Relaxed structures from a DFT study of interstitial O near the interface of amorphous Al2O3 on amorphous InGaZn4O7

They can include metastable forms and reference structures, such as a clean host or a free molecule. Learned potentials proposed many of the starting structures, and made any amorphous part.

A periodic cell (Al52Ga11In11O156Zn44, charge +1, net moment 1 μB), relaxed in r2SCAN:
274
Lattice="11 0 0 0 11 0 0 0 25.5228" pbc="T T T"
O 2.197 0.332 0.007
Zn 3.657 4.444 0.037
Al 3.642 1.369 0.052
Zn 0.566 1.332 0.199
O 5.606 3.833 0.173
Zn 2.385 6.833 0.248
O 8.589 7.722 0.188
Zn 5.011 8.331 0.292
Al 10.688 4.578 0.353
Ga 6.664 0.484 0.508
Zn 10.559 7.89 0.477
O 7.108 9.744 0.574
In 7.597 5.809 0.725
O 3.179 8.811 0.808
Zn 8.63 2.298 1.418
O 2.924 5.539 1.533
O 6.076 7.17 1.556
O 3.977 1.858 1.723
O 10.442 1.558 1.837
O 6.902 1.348 2.122
O 7.786 3.986 2.085
O 0.81 7.616 2.139
In 7.757 8.48 2.131
O 10.826 4.465 2.15
In 5.73 3.172 2.276
Zn 4.439 6.484 2.402
Zn 1.293 5.739 2.6
O 8.726 6.628 2.632
Zn 2.345 8.853 2.606
Zn 10.719 10.898 2.787
O 9.54 9.382 2.994
Ga 3.06 0.939 3.052
O 1.679 10.659 3.06
Zn 0.335 2.78 3.176
O 4.878 4.846 3.342
Zn 10.448 7.672 3.565
O 3.794 7.89 3.642
In 8.955 4.816 3.665
O 6.963 9.611 3.693
Zn 6.329 0.609 3.85
O 2.162 2.409 3.824
O 4.403 10.975 3.856
O 5.553 2.474 4.377
Zn 5.269 8.939 4.426
O 1.933 5.477 4.474
Ga 8.675 10.02 4.632
O 10.205 3.358 4.736
In 3.398 3.861 4.651
O 10.31 0.176 4.809
Zn 5.741 5.746 4.845
O 0.933 8.377 4.893
O 9.946 6.306 5.099
Zn 2.614 7.31 5.106
Zn 1.079 10.331 5.125
O 7.561 5.009 5.291
O 7.713 0.454 5.399
O 6.346 7.375 5.607
Zn 4.3 0.513 5.72
In 0.376 4.824 5.782
O 8.917 8.65 5.844
Zn 9.449 1.568 5.933
Ga 8.13 6.858 5.938
O 4.65 4.621 6.094
O 2.446 0.21 6.204
In 6.462 3.225 6.155
O 5.108 9.756 6.197
In 10.758 7.96 6.627
O 1.836 3.567 6.664
O 3.312 7.744 6.87
Zn 6.668 10.793 6.923
O 5.412 1.446 7.05
Zn 1.528 1.64 7.01
O 8.206 2.471 7.158
Zn 5.37 8.181 7.277
O 0.6 6.172 7.452
Zn 2.777 9.595 7.458
O 10.708 1.483 7.588
O 0.786 9.451 7.57
O 8.729 6.874 7.762
Zn 4.686 5.093 7.967
O 6.28 4.044 8.198
Zn 2.362 6.789 8.24
O 6.717 9.538 8.416
Ga 1.991 3.819 8.524
O 5.602 6.733 8.525
Zn 4.243 1.178 8.585
Zn 9.743 2.874 8.57
Zn 0.049 10.85 8.651
Zn 7.01 2.347 8.786
O 2.564 2.095 8.884
Zn 7.315 5.621 8.859
Zn 10.257 5.728 8.947
O 3.868 10.285 8.935
O 3.134 5.11 9.12
In 8.367 8.492 9.183
O 8.803 4.473 9.345
O 0.404 4.001 9.408
O 9.498 10.157 9.676
O 5.71 1.396 9.923
O 2.384 7.706 9.878
O 8.568 2.045 10.066
Zn 5.683 10.212 10.078
O 10.414 7.162 10.244
O 1.162 10.97 10.269
O 7.514 7.053 10.425
Zn 5.506 7.254 10.395
In 2.836 9.598 10.706
Ga 8.551 0.378 10.82
In 2.15 1.694 10.987
Ga 1.062 7.262 11.049
Ga 8.422 3.678 11.114
Zn 3.453 5.107 11.227
O 4.77 8.825 11.243
O 6.598 3.914 11.323
O 7.18 10.325 11.314
Ga 5.411 2.478 11.379
Zn 0.408 4.394 11.376
Zn 10.775 9.993 11.419
O 3.705 3.184 11.486
Zn 8.966 6.938 11.747
O 3.507 0.306 11.797
O 9.606 4.94 11.834
O 4.933 6.134 11.939
O 1.69 5.768 12.033
O 1.18 8.811 12.035
O 0.716 2.658 12.149
O 9.753 0.423 12.193
O 9.392 8.653 12.628
Zn 6.468 5.301 12.765
O 8.445 2.645 12.865
Zn 4.74 7.834 12.991
Zn 7.732 9.577 13.019
O 5.642 1.622 13.107
Ga 10.177 1.989 13.133
Al 4.131 0.527 13.405
O 8.001 6.233 13.597
Zn 10.998 8.578 13.689
Zn 9.663 5.274 13.793
O 3.003 7.527 13.857
Al 1.994 6.068 14.013
Ga 7.108 2.421 14.104
Zn 1.571 2.682 14.14
Zn 4.309 3.262 14.054
O 6.343 8.319 14.098
O 2.72 4.425 14.206
O 0.205 6.664 14.207
O 3.195 1.661 14.265
O 6.182 4.072 14.32
O 4.229 9.978 14.321
O 0.211 1.234 14.397
O 10.512 3.712 14.383
O 7.201 10.642 14.589
O 1.234 9.613 14.818
Al 2.856 8.913 14.927
Al 7.575 7.31 14.966
Al 5.785 9.76 15.253
Al 0.367 10.988 15.54
O 7.797 1.89 15.748
O 9.062 7.814 15.822
O 9.709 10.414 15.938
Al 8.127 0.181 15.962
Al 5.892 4.773 16.048
O 4.342 5.693 15.99
O 1.806 6.002 15.961
Al 0.168 6.711 16.04
O 4.584 3.243 16.137
Al 10.749 3.762 16.105
Al 2.952 4.437 16.127
O 1.487 3.245 16.243
O 6.825 6.369 16.228
O 5.32 0.155 16.551
O 10.094 5.408 16.576
O 3.189 8.411 16.573
O 6.39 8.904 16.692
O 0.909 0.516 17.047
O 7.386 4.146 16.977
Al 9.731 8.962 16.96
Al 4.83 1.784 17.094
O 0.333 8.19 17.057
O 9.843 2.85 17.238
Al 3.514 6.493 17.391
Al 1.613 1.983 17.515
Al 7.951 2.518 17.522
Al 8.534 5.366 17.532
O 7.737 0.033 17.713
Al 6.424 7.461 17.79
Al 1.925 8.656 17.816
O 3.283 1.535 17.936
O 3.061 4.725 17.913
Al 6.084 10.254 17.976
O 6.155 2.329 18.198
O 5.025 6.553 18.423
O 7.785 6.606 18.569
O 2.421 7.194 18.607
O 9.468 9.426 18.659
O 2.228 10.036 18.832
O 1.087 2.927 18.911
O 8.777 1.899 19.103
Al 10.188 3.068 19.095
O 9.163 4.572 19.088
O 5.98 8.821 19.067
Al 8.935 0.137 19.239
O 5.091 0.125 19.342
Al 3.333 0.346 19.252
Al 2.494 4.163 19.457
Al 5.738 3.096 19.713
Al 9.998 8.491 20.049
O 3.937 3.109 20.101
O 6.448 4.695 20.054
O 1.133 5.281 20.055
Al 5.186 5.936 20.07
O 0.726 8.403 20.115
Al 8.181 5.62 20.15
O 10.684 0.243 20.274
Al 2.006 6.952 20.306
Al 1.191 10.132 20.413
O 9.358 6.969 20.473
O 3.563 5.589 20.631
Al 5.027 8.669 20.552
O 7.757 10.796 20.559
O 2.45 0.416 20.794
Al 6.111 0.344 20.887
O 10.524 3.028 20.935
O 3.295 8.357 20.953
O 5.907 2.074 21.148
O 5.843 7.177 21.18
Al 0.557 4.359 21.413
O 9.528 9.174 21.635
Al 10.745 1.434 21.666
O 5.298 9.977 21.681
Al 4.263 2.631 21.845
O 2.17 3.749 22.038
O 8.333 5.567 22.045
O 1.807 6.662 22.117
Al 9.041 7.305 22.19
Al 8.422 10.479 22.228
O 1.002 9.995 22.359
O 9.239 1.13 22.521
Al 3.244 5.317 22.471
Al 2.363 0.311 22.586
Al 2.884 8.14 22.705
O 3.961 1.158 22.782
O 4.702 4.096 22.815
O 1.069 1.591 22.943
O 10.763 4.825 22.943
O 6.848 0.32 22.993
Al 5.998 7.276 23.047
O 7.653 7.952 23.017
O 4.196 6.876 23.05
Al 8.959 4.583 23.335
O 10.433 7.49 23.294
O 7.557 3.388 23.39
Al 10.638 9.3 23.393
Al 5.083 10.559 23.417
O 3.266 9.852 23.511
Al 7.906 1.663 23.553
Al 0.801 6.345 23.65
Al 1.659 3.26 23.787
O 8.995 9.946 23.893
Al 6.041 4.205 23.998
O 2.239 5.098 24.048
O 5.77 8.865 24.113
O 6.494 5.911 24.198
O 1.942 7.861 24.224
Al 7.741 8.891 24.584
O 3.043 2.779 24.791
O 5.07 0.436 25.085
O 0.388 3.159 25.098
O 9.075 4.754 25.123
O 4.384 6.417 25.116
O 0.315 9.537 25.104
Al 2.135 9.567 25.053
O 8.032 1.485 25.276
O 0.379 6.138 25.444

A periodic cell (Al52Ga11In11O156Zn44), relaxed in r2SCAN:
274
Lattice="11 0 0 0 11 0 0 0 25.5228" pbc="T T T"
O 2.168 0.326 0.023
Zn 3.425 4.4 0.002
Al 3.605 1.382 0.063
O 8.565 7.759 0.142
Zn 0.571 1.361 0.235
Al 10.641 4.577 0.373
Zn 2.235 7.009 0.427
Zn 10.517 7.895 0.414
Zn 5.052 8.668 0.356
Ga 6.593 0.47 0.483
In 7.477 5.848 0.533
O 6.993 9.704 0.574
O 6.264 4.027 0.765
O 3.179 8.858 0.787
O 5.937 7.233 1.347
O 3.025 5.592 1.424
Zn 8.617 2.094 1.578
O 3.974 1.906 1.718
O 10.484 1.478 1.878
O 6.782 1.173 2.15
O 0.92 7.583 2.107
In 7.748 8.359 2.106
O 10.88 4.456 2.154
Zn 4.538 6.427 2.395
O 8.403 6.362 2.43
In 5.79 3.05 2.62
Zn 1.391 5.653 2.59
O 7.904 3.447 2.693
Zn 2.458 8.899 2.661
Zn 10.774 10.815 2.821
O 9.572 9.264 2.977
Ga 3.078 0.957 3.065
O 1.718 10.651 3.087
Zn 0.336 2.76 3.202
O 4.908 4.845 3.445
Zn 10.664 7.729 3.619
O 3.844 7.844 3.629
In 8.973 4.813 3.726
O 7.002 9.405 3.71
Zn 6.354 0.324 3.804
O 2.178 2.429 3.822
O 4.421 10.914 3.78
O 1.981 5.473 4.463
Zn 5.259 8.889 4.52
O 5.27 2.426 4.625
Ga 8.707 9.959 4.63
O 10.316 0.126 4.805
O 10.297 3.362 4.803
In 3.415 3.837 4.781
Zn 5.757 5.784 4.928
O 1.02 8.4 4.917
O 9.991 6.335 4.958
Zn 2.674 7.275 5.108
O 7.675 0.375 5.318
Zn 1.113 10.373 5.258
O 7.601 5.062 5.404
Zn 4.431 0.687 5.642
O 6.381 7.416 5.662
In 0.416 4.864 5.777
Zn 9.49 1.603 5.873
O 8.988 8.636 5.876
Ga 8.16 6.88 5.991
O 2.57 0.352 6.151
O 4.671 4.696 6.183
O 5.034 9.813 6.226
In 6.476 3.282 6.254
O 1.91 3.625 6.675
In 10.832 8.022 6.674
O 3.34 7.734 6.85
Zn 6.686 10.788 6.917
Zn 1.575 1.69 7.008
O 8.241 2.454 7.113
O 5.533 1.454 7.168
Zn 5.432 8.195 7.316
Zn 3.006 9.668 7.309
O 0.62 6.21 7.433
O 0.897 9.608 7.411
O 10.766 1.526 7.576
O 8.794 6.894 7.79
Zn 4.724 5.121 8.059
Zn 2.424 6.823 8.239
O 6.285 4.024 8.288
O 6.782 9.564 8.411
Zn 9.712 2.883 8.508
Ga 2.022 3.856 8.543
Zn 4.263 1.189 8.603
O 5.63 6.761 8.588
Zn 0.12 10.89 8.622
Zn 6.99 2.275 8.768
O 2.609 2.143 8.915
Zn 7.329 5.627 8.897
Zn 10.269 5.743 8.945
O 3.904 10.303 8.938
O 3.141 5.15 9.176
In 8.384 8.513 9.225
O 8.832 4.471 9.338
O 0.429 4.041 9.401
O 9.579 10.162 9.651
O 2.357 7.755 9.859
O 5.708 1.368 9.987
O 8.57 2.038 10.043
Zn 5.711 10.224 10.069
O 10.431 7.175 10.249
O 1.196 -0.001 10.257
Zn 5.545 7.291 10.434
O 7.545 7.063 10.462
In 2.863 9.626 10.681
Ga 8.595 0.37 10.785
In 2.166 1.722 10.997
Ga 8.434 3.679 11.083
Ga 1.075 7.288 11.054
Zn 3.466 5.13 11.244
O 6.617 3.924 11.339
O 4.775 8.856 11.266
O 7.259 10.262 11.262
Ga 5.431 2.492 11.394
Zn 0.413 4.416 11.359
Zn 10.82 10.022 11.401
O 3.73 3.209 11.564
O 3.486 0.324 11.822
O 9.611 4.941 11.832
Zn 8.998 6.948 11.761
O 1.693 5.792 12.04
O 4.938 6.149 11.966
O 1.201 8.835 12.043
O 9.78 0.437 12.173
O 0.726 2.683 12.154
O 9.407 8.657 12.647
Zn 6.482 5.317 12.759
O 8.445 2.643 12.857
Zn 4.725 7.851 12.991
Zn 7.747 9.584 13.005
O 5.645 1.62 13.122
Ga 10.178 2.001 13.12
Al 4.124 0.546 13.418
O 8.004 6.237 13.606
Zn 0.014 8.603 13.681
Zn 9.661 5.278 13.783
O 2.991 7.545 13.862
Zn 4.29 3.293 14
Al 1.979 6.088 14.004
Ga 7.105 2.438 14.095
Zn 1.566 2.689 14.139
O 6.34 8.326 14.093
O 2.698 4.444 14.203
O 0.192 6.679 14.201
O 3.197 1.679 14.291
O 6.169 4.083 14.31
O 4.221 9.988 14.321
O 0.204 1.242 14.391
O 10.497 3.715 14.379
O 7.205 10.642 14.576
O 1.23 9.633 14.835
Al 2.85 8.93 14.926
Al 7.569 7.318 14.959
Al 5.785 9.765 15.229
Al 0.348 0.004 15.544
O 7.781 1.899 15.742
O 9.044 7.82 15.833
O 9.693 10.423 15.936
Al 8.113 0.192 15.953
Al 5.868 4.785 16.03
O 4.328 5.719 15.97
O 1.792 6.032 15.958
Al 0.146 6.727 16.029
O 4.564 3.27 16.126
Al 10.728 3.777 16.097
Al 2.942 4.455 16.106
O 1.467 3.268 16.231
O 6.818 6.376 16.223
O 5.311 0.173 16.521
O 10.073 5.421 16.566
O 3.176 8.425 16.575
O 6.36 8.911 16.68
O 7.361 4.156 16.963
Al 9.71 8.974 16.96
O 0.862 0.545 17.056
Al 4.804 1.797 17.061
O 0.31 8.203 17.053
O 9.82 2.861 17.226
Al 3.483 6.518 17.367
Al 1.584 2.009 17.502
Al 7.924 2.534 17.508
Al 8.5 5.39 17.507
O 7.712 0.035 17.703
Al 6.397 7.473 17.781
Al 1.9 8.665 17.805
O 3.251 1.534 17.892
O 3.032 4.756 17.884
Al 6.053 10.261 17.95
O 6.126 2.337 18.177
O 4.997 6.567 18.402
O 7.753 6.615 18.561
O 2.395 7.213 18.603
O 9.438 9.436 18.657
O 2.184 10.046 18.818
O 1.058 2.959 18.894
O 8.742 1.915 19.086
Al 10.157 3.082 19.076
O 9.139 4.588 19.066
O 5.95 8.837 19.055
Al 8.905 0.152 19.224
Al 3.291 0.357 19.217
O 5.048 0.136 19.294
Al 2.463 4.21 19.425
Al 5.692 3.112 19.685
O 3.883 3.121 20.016
O 6.417 4.702 20.043
O 1.096 5.308 20.044
Al 5.157 5.95 20.049
Al 8.161 5.628 20.135
O 0.692 8.417 20.126
Al 9.965 8.511 20.053
O 10.639 0.256 20.241
Al 1.991 6.979 20.309
Al 1.152 10.149 20.4
O 9.304 6.999 20.463
Al 5 8.671 20.545
O 7.718 10.821 20.547
O 3.522 5.612 20.586
O 2.412 0.444 20.765
Al 6.063 0.365 20.824
O 10.492 3.032 20.917
O 3.27 8.368 20.962
O 5.821 2.077 21.11
O 5.819 7.182 21.16
Al 0.551 4.35 21.384
Al 10.701 1.43 21.646
O 9.489 9.192 21.639
O 5.269 10.01 21.644
Al 4.121 2.636 21.762
O 2.173 3.73 21.995
O 8.37 5.535 22.024
O 1.796 6.658 22.12
Al 9.003 7.294 22.19
Al 8.367 10.49 22.219
O 0.925 10.065 22.338
O 9.214 1.118 22.525
Al 3.247 5.359 22.451
Al 2.311 0.325 22.564
O 4.667 4.116 22.631
O 3.908 1.17 22.748
Al 2.931 8.09 22.738
O 1.02 1.617 22.91
O 6.814 0.336 23.015
O 10.805 4.779 22.95
Al 5.926 7.264 23.047
O 7.604 7.946 22.998
O 4.17 6.846 23.121
O 7.595 3.355 23.317
Al 8.996 4.557 23.323
O 10.416 7.486 23.274
Al 10.589 9.313 23.362
Al 5.034 10.592 23.369
O 3.216 9.862 23.481
Al 7.907 1.639 23.596
Al 1.569 3.261 23.739
Al 6.069 4.241 23.662
Al 0.817 6.36 23.665
O 8.942 9.956 23.888
O 2.242 5.08 24.03
O 6.475 5.87 24.098
O 5.718 8.889 24.066
O 1.929 7.856 24.239
Al 7.679 8.902 24.549
O 2.93 2.724 24.747
Al 2.1 9.585 25.018
O 4.998 0.408 25.071
O 0.338 3.162 25.1
O 9.052 4.741 25.108
O 0.28 9.536 25.074
O 5.309 3.697 25.221
O 7.991 1.477 25.328
O 0.339 6.133 25.437

A periodic cell (Al52Ga11In11O156Zn44), relaxed in HSE06:
274
Lattice="11 0 0 0 11 0 0 0 25.5228" pbc="T T T"
Al 3.656 1.377 0.011
Zn 3.409 4.462 0.081
Zn 0.569 1.361 0.219
O 8.512 7.71 0.169
Al 10.676 4.595 0.326
Zn 2.177 7.072 0.436
Zn 10.476 7.901 0.389
Zn 5.085 8.676 0.383
Ga 6.66 0.537 0.473
O 5.356 4.28 0.604
In 7.483 5.773 0.6
O 7.005 9.747 0.568
O 3.194 8.891 0.777
Zn 8.601 2.339 1.397
O 5.998 7.198 1.426
O 2.931 5.684 1.477
O 3.97 1.868 1.686
O 10.429 1.592 1.834
O 6.875 1.39 2.093
O 7.754 4.031 2.064
O 10.843 4.502 2.11
O 0.84 7.649 2.072
In 7.725 8.45 2.106
In 5.705 3.191 2.445
Zn 4.453 6.516 2.41
Zn 1.301 5.745 2.602
O 8.738 6.669 2.635
Zn 2.345 8.946 2.626
Zn 10.71 10.935 2.82
O 9.498 9.419 2.94
Ga 3.05 0.991 3.041
O 1.67 10.731 3.015
Zn 0.322 2.826 3.163
O 4.792 4.895 3.426
Zn 10.422 7.715 3.505
In 8.916 4.859 3.649
O 3.767 7.937 3.624
O 6.926 9.568 3.646
O 4.399 0.04 3.836
Zn 6.334 0.602 3.832
O 2.177 2.487 3.792
O 5.613 2.49 4.428
O 1.877 5.508 4.481
Zn 5.245 8.963 4.46
Ga 8.631 10.004 4.597
O 10.188 3.427 4.685
In 3.32 3.926 4.735
O 10.267 0.173 4.804
O 0.878 8.396 4.829
Zn 5.7 5.739 4.923
O 9.92 6.315 5.102
Zn 2.567 7.352 5.077
O 7.543 5.027 5.29
Zn 0.983 10.331 5.271
O 7.664 0.402 5.376
O 6.33 7.388 5.605
Zn 4.284 0.547 5.707
In 0.322 4.846 5.782
O 8.906 8.642 5.802
Ga 8.109 6.871 5.931
Zn 9.403 1.524 5.962
O 2.428 0.27 6.19
In 6.46 3.235 6.216
O 4.614 4.607 6.151
O 5.021 9.763 6.219
In 10.733 7.944 6.585
O 1.793 3.609 6.672
O 3.235 7.731 6.842
Zn 6.607 10.797 6.916
Zn 1.518 1.671 7.048
O 5.389 1.465 7.056
O 8.199 2.465 7.164
Zn 5.338 8.152 7.264
O 0.757 9.508 7.417
Zn 2.837 9.619 7.401
O 0.55 6.184 7.45
O 10.706 1.477 7.611
O 8.71 6.915 7.756
Zn 4.685 5.11 8.028
O 6.265 4.049 8.224
Zn 2.327 6.809 8.243
O 6.736 9.623 8.444
Ga 1.966 3.85 8.537
Zn 4.236 1.193 8.593
Zn 9.707 2.867 8.566
O 5.587 6.761 8.563
Zn 0.052 10.822 8.639
Zn 6.994 2.362 8.817
O 2.557 2.136 8.897
Zn 7.31 5.642 8.858
O 3.836 10.312 8.936
Zn 10.238 5.739 8.976
O 3.101 5.135 9.14
In 8.315 8.523 9.155
O 0.391 4.014 9.425
O 8.79 4.476 9.362
O 9.51 10.129 9.687
O 2.352 7.749 9.867
O 5.686 1.402 9.951
O 8.561 2.046 10.087
Zn 5.694 10.244 10.098
O 10.452 7.134 10.294
O 1.172 10.966 10.253
O 7.535 7.1 10.436
Zn 5.526 7.283 10.42
In 2.847 9.617 10.695
Ga 8.574 0.373 10.821
In 2.142 1.692 10.98
Ga 8.422 3.681 11.119
Ga 1.094 7.268 11.08
Zn 3.469 5.103 11.25
O 4.759 8.851 11.256
Ga 5.404 2.473 11.406
O 6.605 3.892 11.371
Zn 0.403 4.402 11.391
Zn 10.786 9.972 11.402
O 7.192 10.368 11.352
O 3.702 3.178 11.501
Zn 8.985 6.96 11.746
O 3.471 0.318 11.83
O 9.599 4.931 11.857
O 4.943 6.142 11.96
O 1.706 5.77 12.059
O 1.201 8.82 12.054
O 9.797 0.43 12.169
O 0.731 2.658 12.158
O 9.41 8.66 12.659
Zn 6.47 5.3 12.789
O 8.462 2.631 12.895
Zn 4.732 7.852 12.99
Zn 7.747 9.585 13.026
O 5.628 1.628 13.14
Ga 10.191 1.976 13.127
Al 4.113 0.534 13.426
O 8.001 6.239 13.617
Zn 0.024 8.586 13.7
Zn 9.667 5.282 13.805
O 3.005 7.538 13.882
Al 2.005 6.074 14.029
Ga 7.117 2.416 14.119
Zn 1.57 2.691 14.148
Zn 4.314 3.252 14.089
O 6.345 8.328 14.108
O 2.732 4.432 14.224
O 0.22 6.673 14.228
O 3.19 1.662 14.302
O 6.19 4.062 14.344
O 4.229 9.986 14.344
O 0.198 1.245 14.422
O 10.541 3.732 14.396
O 7.216 10.639 14.61
Al 2.858 8.921 14.948
O 1.244 9.631 14.851
Al 7.571 7.316 14.976
Al 5.795 9.762 15.255
Al 0.369 0.003 15.563
O 7.799 1.883 15.771
O 9.046 7.822 15.845
Al 8.128 0.176 15.985
O 4.349 5.694 15.993
O 1.819 6.01 15.974
O 9.716 10.419 15.96
Al 10.766 3.775 16.112
Al 2.961 4.447 16.13
Al 5.896 4.774 16.058
Al 0.185 6.711 16.05
O 4.597 3.247 16.165
O 6.819 6.37 16.23
O 1.499 3.258 16.254
O 5.338 0.158 16.556
O 10.107 5.418 16.587
O 3.187 8.406 16.59
O 6.369 8.895 16.698
O 7.396 4.152 16.98
Al 9.733 8.96 16.967
O 0.902 0.542 17.066
Al 4.846 1.778 17.107
O 0.333 8.186 17.067
O 9.85 2.876 17.243
Al 3.516 6.5 17.39
Al 1.625 1.999 17.521
Al 7.963 2.532 17.524
Al 8.553 5.357 17.54
O 7.741 0.001 17.727
Al 6.429 7.45 17.789
Al 1.923 8.645 17.827
O 3.289 1.519 17.925
O 3.064 4.742 17.904
Al 6.087 10.236 17.975
O 6.172 2.329 18.206
O 5.029 6.552 18.42
O 7.785 6.587 18.565
O 2.424 7.191 18.617
O 9.482 9.419 18.665
O 2.221 10.029 18.831
O 1.098 2.946 18.91
O 8.794 1.889 19.083
Al 10.2 3.063 19.094
O 9.175 4.566 19.096
O 5.994 8.81 19.074
Al 8.945 0.128 19.232
Al 3.332 0.331 19.237
O 5.088 0.113 19.318
Al 2.509 4.192 19.445
Al 5.731 3.096 19.712
O 3.928 3.113 20.044
O 6.455 4.686 20.054
O 1.151 5.281 20.069
Al 8.194 5.621 20.146
Al 5.198 5.932 20.062
O 0.741 8.404 20.141
Al 10.016 8.496 20.055
O 10.689 0.232 20.234
Al 2.048 6.954 20.326
Al 1.193 10.135 20.41
O 9.34 6.992 20.457
O 7.757 10.8 20.55
O 3.571 5.595 20.607
Al 5.056 8.643 20.566
O 2.454 0.421 20.781
Al 6.107 0.346 20.852
O 10.55 2.998 20.933
O 3.327 8.342 20.969
O 5.855 2.058 21.13
O 5.864 7.151 21.179
Al 0.61 4.316 21.401
Al 10.776 1.39 21.649
O 9.524 9.167 21.638
O 5.315 9.985 21.661
Al 4.167 2.633 21.792
O 2.242 3.722 22.019
O 8.402 5.544 22.019
O 1.854 6.646 22.125
Al 9.038 7.291 22.184
Al 8.406 10.452 22.215
O 0.945 10.088 22.348
O 9.293 1.045 22.513
Al 3.305 5.343 22.474
Al 2.354 0.319 22.581
O 4.736 4.099 22.673
Al 2.992 8.068 22.741
O 3.947 1.163 22.774
O 1.083 1.628 22.92
O 10.846 4.787 22.938
O 6.862 0.32 22.99
O 7.634 7.899 23.013
O 4.22 6.823 23.141
Al 5.976 7.196 23.071
O 7.717 3.315 23.202
Al 9.05 4.555 23.292
O 10.454 7.482 23.261
Al 10.62 9.304 23.359
Al 5.078 10.565 23.38
Al 7.985 1.612 23.538
O 3.265 9.844 23.465
Al 0.856 6.362 23.646
Al 6.18 4.145 23.67
Al 1.662 3.264 23.76
O 8.957 9.905 23.887
O 2.28 5.091 24.043
O 6.51 5.787 24.145
O 5.76 8.844 24.089
O 1.96 7.868 24.218
Al 7.68 8.872 24.552
O 3.055 2.79 24.762
Al 2.125 9.596 24.984
O 5.051 0.374 25.076
O 0.42 3.183 25.099
O 9.069 4.724 25.085
O 0.303 9.532 25.064
O 5.918 3.279 25.226
O 8.099 1.437 25.258
O 2.186 0.361 25.438
O 0.341 6.155 25.403
